Relaxed structures: R32 Ni3S2(10-11) on Pnma ThS2(100)

5 cells of Ni3S2(10-11) on 2 of ThS2(100), with [2-31-1] along [010]; the film is strained by −4.1% and −4.7% in the plane and +4.8% along its normal. The learned potential PET-MAD placed the film on the substrate, for up to three pairs of terminations. DFT then relaxed up to 6 Å on each side of the interface, with the rest of the substrate held and the rest of the film rigid, and the same atoms of each slab alone.

The interface (45 Ni, 86 S and 28 Th atoms), relaxed in r2SCAN+rVV10:
159
Lattice="8.5707 0 0 0 8.6242 0 0 0 50.4" pbc="T T F"
S 1.071 6.883 6.543
S 5.356 6.883 6.543
S 3.212 4.222 7.068
S 7.497 4.222 7.068
Th 3.212 7.221 8.14
Th 7.498 7.221 8.14
Th 1.069 3.412 8.475
Th 5.354 3.412 8.475
S 1.073 0.678 8.734
S 5.358 0.678 8.734
S 1.069 5.776 9.915
S 5.355 5.776 9.915
S 3.212 2.836 10.421
S 7.497 2.836 10.421
S 3.215 8.03 10.974
S 7.5 8.03 10.974
Th 1.072 1.033 11.8
Th 5.358 1.033 11.8
Th 3.214 5.377 11.968
Th 7.499 5.377 11.968
S 1.071 3.708 12.664
S 5.357 3.708 12.664
S 1.071 7.197 13.471
S 5.357 7.197 13.471
S 3.214 1.428 13.89
S 7.499 1.428 13.89
S 3.214 4.916 14.696
S 7.499 4.916 14.696
Th 1.071 3.29 15.492
Th 5.357 3.29 15.492
Th 3.214 7.602 15.503
Th 7.499 7.602 15.503
S 1.071 0.604 16.299
S 5.357 0.604 16.299
S 1.071 5.74 17.106
S 5.357 5.74 17.106
S 3.214 2.884 17.524
S 7.499 2.884 17.524
S 3.214 8.02 18.331
S 7.499 8.02 18.331
Th 1.071 1.022 19.126
Th 5.357 1.022 19.126
Th 3.214 5.334 19.138
Th 7.499 5.334 19.138
S 1.071 3.708 19.933
S 5.357 3.708 19.933
S 1.071 7.197 20.74
S 5.357 7.197 20.74
S 3.214 1.428 21.159
S 7.499 1.428 21.159
S 3.214 4.916 21.966
S 7.499 4.916 21.966
Th 1.071 3.29 22.761
Th 5.357 3.29 22.761
Th 3.214 7.602 22.773
Th 7.499 7.602 22.773
S 1.071 0.604 23.568
S 5.357 0.604 23.568
S 1.071 5.74 24.375
S 5.357 5.74 24.375
S 3.214 2.884 24.793
S 7.499 2.884 24.793
S 3.214 8.02 25.6
S 7.499 8.02 25.6
Th 5.357 1.032 26.349
Th 7.497 5.377 26.342
Th 1.027 1.075 26.418
Th 3.238 5.272 26.452
S 5.489 3.747 27.323
S 0.944 3.795 27.477
S 5.506 7.132 27.928
S 0.948 7.151 27.965
S 3.272 1.427 28.292
S 7.35 1.357 28.286
S 3.458 4.968 29.307
Th 3.266 7.638 29.654
Th 5.447 2.836 30.136
Th 7.557 7.812 30.126
Th 1.056 4.078 30.471
S 6.954 5.105 30.694
S 5.188 0.105 31.138
S 8.291 1.725 31.15
S 1.3 6.819 31.305
S 3.119 2.694 31.454
Ni 7.357 5.469 33.106
S 5.72 2.555 33.23
Ni 3.944 3.776 33.219
S 4 5.916 33.227
S 7.407 7.63 33.234
Ni 5.711 0.389 33.295
Ni 0.475 2.019 33.263
S 0.537 4.21 33.308
Ni 2.28 7.236 33.253
S 2.237 0.731 33.41
Ni 2.228 5.071 34.331
Ni 5.657 6.784 34.295
Ni 3.952 1.642 34.385
Ni 7.343 3.352 34.356
Ni 0.484 8.482 34.369
Ni 6.118 1.594 35.445
S 8.262 1.575 35.435
Ni 0.953 3.319 35.415
S 3.111 3.314 35.436
S 6.529 5.038 35.405
Ni 4.376 5.053 35.384
S 1.406 6.74 35.429
Ni 7.816 6.736 35.406
Ni 2.674 8.49 35.433
S 4.851 8.472 35.402
Ni 3.965 3.73 37.449
Ni 7.379 5.445 37.447
Ni 5.672 0.265 37.456
S 2.268 0.7 37.471
Ni 0.54 1.999 37.458
S 5.694 2.429 37.468
S 0.544 4.157 37.467
S 3.984 5.883 37.456
Ni 2.249 7.166 37.459
S 7.409 7.599 37.458
Ni 3.931 1.565 38.534
Ni 7.359 3.29 38.534
Ni 2.217 5.015 38.534
Ni 5.645 6.74 38.534
Ni 0.503 8.465 38.534
Ni 6.098 1.547 39.609
S 8.255 1.526 39.603
Ni 0.956 3.272 39.609
S 3.112 3.251 39.603
Ni 4.384 4.997 39.609
S 6.541 4.976 39.603
S 1.398 6.701 39.603
Ni 7.812 6.722 39.609
Ni 2.67 8.447 39.609
S 4.827 8.425 39.603
Ni 5.634 0.18 41.63
Ni 0.491 1.905 41.63
Ni 3.92 3.63 41.63
Ni 7.348 5.355 41.63
Ni 2.206 7.08 41.63
S 2.257 0.639 41.66
S 5.686 2.364 41.66
S 0.543 4.089 41.66
S 3.971 5.814 41.66
S 7.4 7.539 41.66
Ni 3.935 1.521 42.758
Ni 7.363 3.246 42.758
Ni 2.221 4.971 42.758
Ni 5.649 6.696 42.758
Ni 0.507 8.421 42.758
Ni 6.165 1.434 43.692
Ni 1.023 3.159 43.692
Ni 4.451 4.884 43.692
Ni 7.879 6.609 43.692
Ni 2.737 8.334 43.692
S 8.28 1.507 43.864
S 3.138 3.232 43.864
S 6.566 4.957 43.864
S 1.423 6.682 43.864
S 4.852 8.406 43.864

The strained slab of R32 Ni3S2(10-11) alone (45 Ni and 30 S atoms), relaxed in r2SCAN+rVV10:
75
Lattice="8.5707 0 0 0 8.6242 0 0 0 24" pbc="T T F"
S 2.258 0.665 6.63
S 5.687 2.389 6.631
S 0.544 4.114 6.631
S 3.973 5.84 6.631
S 7.401 7.565 6.63
Ni 5.775 0.291 6.849
Ni 0.633 2.016 6.849
Ni 4.062 3.742 6.85
Ni 7.491 5.467 6.851
Ni 2.348 7.191 6.85
Ni 3.915 1.556 7.772
Ni 7.343 3.281 7.772
Ni 2.202 5.006 7.772
Ni 5.63 6.731 7.772
Ni 0.487 8.455 7.772
S 8.247 1.536 8.872
Ni 6.084 1.583 8.915
Ni 0.942 3.308 8.915
S 3.105 3.261 8.872
Ni 4.37 5.033 8.916
S 6.534 4.986 8.871
S 1.391 6.711 8.872
Ni 7.798 6.758 8.916
S 4.819 8.436 8.872
Ni 2.655 8.483 8.916
Ni 5.646 0.235 10.927
S 2.239 0.669 10.941
Ni 0.504 1.96 10.926
S 5.667 2.393 10.94
Ni 3.933 3.684 10.927
S 0.525 4.118 10.94
Ni 7.361 5.409 10.927
S 3.953 5.843 10.941
Ni 2.218 7.134 10.927
S 7.381 7.568 10.941
Ni 3.903 1.528 12.009
Ni 7.331 3.253 12.009
Ni 2.188 4.978 12.009
Ni 5.617 6.702 12.009
Ni 0.474 8.427 12.009
Ni 6.07 1.51 13.085
S 8.226 1.489 13.079
Ni 0.927 3.235 13.085
S 3.084 3.214 13.079
S 6.512 4.939 13.079
Ni 4.355 4.96 13.085
S 1.369 6.663 13.079
Ni 7.784 6.685 13.085
Ni 2.641 8.409 13.085
S 4.798 8.388 13.079
Ni 5.605 0.143 15.105
S 2.228 0.602 15.135
Ni 0.463 1.868 15.105
S 5.657 2.327 15.135
Ni 3.891 3.593 15.105
S 0.514 4.052 15.135
Ni 7.319 5.318 15.105
S 3.943 5.777 15.135
Ni 2.177 7.043 15.105
S 7.371 7.502 15.135
Ni 3.906 1.484 16.233
Ni 7.335 3.209 16.233
Ni 2.192 4.934 16.233
Ni 5.62 6.659 16.233
Ni 0.478 8.383 16.233
Ni 6.137 1.397 17.168
Ni 0.994 3.122 17.168
Ni 4.422 4.847 17.168
Ni 7.851 6.571 17.168
Ni 2.708 8.296 17.168
S 8.251 1.47 17.339
S 3.109 3.195 17.339
S 6.537 4.92 17.339
S 1.395 6.644 17.339
S 4.823 8.369 17.339
